Relaxed structures from a DFT study of HF adsorbed on Mo/Si-terminated tetragonal MoSi2(110)

They can include metastable forms and reference structures, such as a clean host or a free molecule. Learned potentials proposed many of the starting structures, and made any amorphous part.

A slab (FHMo28Si56), relaxed in rev-vdW-DF2 with the first 42 atoms held:
86
Lattice="12.0174 0 0 -6.0044 10.4182 0 0 0 22.5" pbc="T T F"
Si 10.746 0.245 6
Mo 8.155 0.744 6
Si 5.564 1.243 6
Si 3.021 1.733 6
Mo 0.43 2.232 6
Si 9.857 2.732 6
Si 7.314 3.222 6
Mo 4.723 3.721 6
Si 2.132 4.22 6
Si -0.411 4.71 6
Mo -3.002 5.209 6
Si 6.424 5.708 6
Si 3.881 6.198 6
Mo 1.29 6.697 6
Si -1.301 7.197 6
Si -3.844 7.686 6
Mo 5.583 8.186 6
Si 2.992 8.685 6
Si 0.449 9.175 6
Mo -2.142 9.674 6
Si -4.733 10.173 6
Mo 0 0 8.274
Si 9.426 0.499 8.274
Si 6.884 0.989 8.274
Mo 4.293 1.488 8.274
Si 1.702 1.988 8.274
Si -0.841 2.477 8.274
Mo 8.585 2.977 8.274
Si 5.994 3.476 8.274
Si 3.451 3.966 8.274
Mo 0.86 4.465 8.274
Si -1.731 4.964 8.274
Si 7.744 5.454 8.274
Mo 5.153 5.953 8.274
Si 2.562 6.452 8.274
Si 0.019 6.942 8.274
Mo -2.572 7.441 8.274
Si 6.854 7.941 8.274
Si 4.312 8.431 8.274
Mo 1.721 8.93 8.274
Si -0.871 9.429 8.274
Si -3.413 9.919 8.274
Mo 8.155 0.745 10.516
Mo 0.432 2.241 10.53
Mo 4.724 3.722 10.517
Mo -3.003 5.209 10.517
Mo 1.289 6.69 10.526
Mo 5.582 8.184 10.516
Mo -2.142 9.674 10.517
Si 10.745 0.243 10.569
Si 5.565 1.243 10.568
Si 3.025 1.733 10.565
Si 9.853 2.732 10.565
Si 7.312 3.222 10.569
Si 2.133 4.222 10.574
Si -0.412 4.712 10.574
Si 6.425 5.709 10.569
Si 3.882 6.199 10.569
Si -1.302 7.197 10.569
Si -3.844 7.687 10.569
Si 2.992 8.686 10.568
Si 0.449 9.175 10.567
Si -4.733 10.171 10.569
Mo 4.294 1.487 12.72
Mo 8.583 2.975 12.72
Mo 0.861 4.469 12.747
Mo 5.154 5.955 12.721
Mo -2.572 7.443 12.721
Mo 1.721 8.932 12.718
Mo 6.012 10.415 12.721
Si 9.399 0.498 12.828
Si 6.906 0.988 12.823
Si 1.688 1.967 12.812
Si -0.835 2.459 12.813
Si 5.971 3.477 12.827
Si 3.49 3.964 12.819
Si -1.769 4.969 12.819
Si 7.766 5.453 12.828
Si 2.541 6.466 12.826
Si 0.044 6.954 12.826
Si 6.831 7.944 12.825
Si 4.335 8.43 12.828
Si -0.893 9.43 12.826
Si -3.388 9.915 12.828
H 0.619 3.263 15.062
F 0.808 4.186 15.226

A slab (FHMo28Si56), relaxed in rev-vdW-DF2 with the first 42 atoms held:
86
Lattice="12.0174 0 0 -6.0044 10.4182 0 0 0 22.5" pbc="T T F"
Si 10.746 0.245 6
Mo 8.155 0.744 6
Si 5.564 1.243 6
Si 3.021 1.733 6
Mo 0.43 2.232 6
Si 9.857 2.732 6
Si 7.314 3.222 6
Mo 4.723 3.721 6
Si 2.132 4.22 6
Si -0.411 4.71 6
Mo -3.002 5.209 6
Si 6.424 5.708 6
Si 3.881 6.198 6
Mo 1.29 6.697 6
Si -1.301 7.197 6
Si -3.844 7.686 6
Mo 5.583 8.186 6
Si 2.992 8.685 6
Si 0.449 9.175 6
Mo -2.142 9.674 6
Si -4.733 10.173 6
Mo 0 0 8.274
Si 9.426 0.499 8.274
Si 6.884 0.989 8.274
Mo 4.293 1.488 8.274
Si 1.702 1.988 8.274
Si -0.841 2.477 8.274
Mo 8.585 2.977 8.274
Si 5.994 3.476 8.274
Si 3.451 3.966 8.274
Mo 0.86 4.465 8.274
Si -1.731 4.964 8.274
Si 7.744 5.454 8.274
Mo 5.153 5.953 8.274
Si 2.562 6.452 8.274
Si 0.019 6.942 8.274
Mo -2.572 7.441 8.274
Si 6.854 7.941 8.274
Si 4.312 8.431 8.274
Mo 1.721 8.93 8.274
Si -0.871 9.429 8.274
Si -3.413 9.919 8.274
Mo 8.157 0.745 10.516
Mo 0.43 2.232 10.517
Mo 4.722 3.713 10.525
Mo 9.015 5.207 10.516
Mo 1.291 6.697 10.517
Mo 5.584 8.186 10.515
Mo -2.14 9.682 10.531
Si 10.745 0.245 10.569
Si 5.566 1.245 10.573
Si 3.021 1.735 10.574
Si 9.858 2.732 10.569
Si 7.315 3.222 10.569
Si 2.131 4.221 10.569
Si -0.411 4.71 10.569
Si 6.425 5.709 10.568
Si 3.882 6.199 10.568
Si -1.3 7.195 10.569
Si -3.844 7.684 10.569
Si 2.994 8.684 10.568
Si 0.453 9.175 10.566
Si -4.736 10.173 10.566
Mo 4.294 1.493 12.746
Mo 8.587 2.977 12.72
Mo 0.861 4.466 12.722
Mo 5.154 5.954 12.718
Mo -2.573 7.436 12.721
Mo 1.723 8.928 12.72
Mo 6.011 10.416 12.72
Si 9.404 0.5 12.827
Si 6.923 0.987 12.819
Si 1.663 1.992 12.821
Si -0.819 2.476 12.828
Si 5.974 3.488 12.826
Si 3.476 3.977 12.825
Si -1.754 4.966 12.825
Si 7.768 5.452 12.828
Si 2.54 6.453 12.826
Si 0.045 6.938 12.828
Si 6.828 7.939 12.829
Si 4.335 8.429 12.823
Si -0.884 9.408 12.812
Si -3.407 9.899 12.815
H 4.044 0.293 15.048
F 4.235 1.214 15.223

A slab (FHMo28Si56), relaxed in rev-vdW-DF2 with the first 42 atoms held:
86
Lattice="12.0174 0 0 -6.0044 10.4182 0 0 0 22.5" pbc="T T F"
Si 10.746 0.245 6
Mo 8.155 0.744 6
Si 5.564 1.243 6
Si 3.021 1.733 6
Mo 0.43 2.232 6
Si 9.857 2.732 6
Si 7.314 3.222 6
Mo 4.723 3.721 6
Si 2.132 4.22 6
Si -0.411 4.71 6
Mo -3.002 5.209 6
Si 6.424 5.708 6
Si 3.881 6.198 6
Mo 1.29 6.697 6
Si -1.301 7.197 6
Si -3.844 7.686 6
Mo 5.583 8.186 6
Si 2.992 8.685 6
Si 0.449 9.175 6
Mo -2.142 9.674 6
Si -4.733 10.173 6
Mo 0 0 8.274
Si 9.426 0.499 8.274
Si 6.884 0.989 8.274
Mo 4.293 1.488 8.274
Si 1.702 1.988 8.274
Si -0.841 2.477 8.274
Mo 8.585 2.977 8.274
Si 5.994 3.476 8.274
Si 3.451 3.966 8.274
Mo 0.86 4.465 8.274
Si -1.731 4.964 8.274
Si 7.744 5.454 8.274
Mo 5.153 5.953 8.274
Si 2.562 6.452 8.274
Si 0.019 6.942 8.274
Mo -2.572 7.441 8.274
Si 6.854 7.941 8.274
Si 4.312 8.431 8.274
Mo 1.721 8.93 8.274
Si -0.871 9.429 8.274
Si -3.413 9.919 8.274
Mo 8.154 0.744 10.517
Mo 0.429 2.225 10.525
Mo 4.722 3.719 10.516
Mo -3.002 5.209 10.517
Mo 1.291 6.698 10.516
Mo 5.585 8.194 10.53
Mo -2.141 9.675 10.517
Si 10.745 0.247 10.574
Si 5.565 1.244 10.569
Si 3.022 1.734 10.569
Si 9.856 2.732 10.569
Si 7.313 3.222 10.569
Si 2.132 4.221 10.567
Si -0.411 4.711 10.567
Si 6.424 5.707 10.569
Si 3.881 6.196 10.569
Si -1.299 7.196 10.568
Si -3.84 7.687 10.565
Si 2.989 8.686 10.565
Si 0.447 9.175 10.569
Si -4.732 10.175 10.574
Mo 0.001 0.005 12.746
Mo 4.294 1.49 12.721
Mo 8.585 2.978 12.721
Mo 0.861 4.467 12.718
Mo 5.152 5.95 12.721
Mo -2.571 7.44 12.72
Mo 1.718 8.928 12.72
Si 9.388 0.504 12.819
Si 6.906 0.988 12.828
Si 1.681 2.001 12.826
Si -0.817 2.489 12.826
Si 5.971 3.479 12.825
Si 3.475 3.965 12.827
Si -1.753 4.965 12.826
Si 7.77 5.45 12.828
Si 2.535 6.451 12.829
Si 0.042 6.941 12.823
Si 6.84 7.92 12.813
Si 4.318 8.412 12.813
Si -0.893 9.43 12.827
Si -3.374 9.917 12.819
H 5.774 9.21 15.049
F 5.961 10.132 15.222
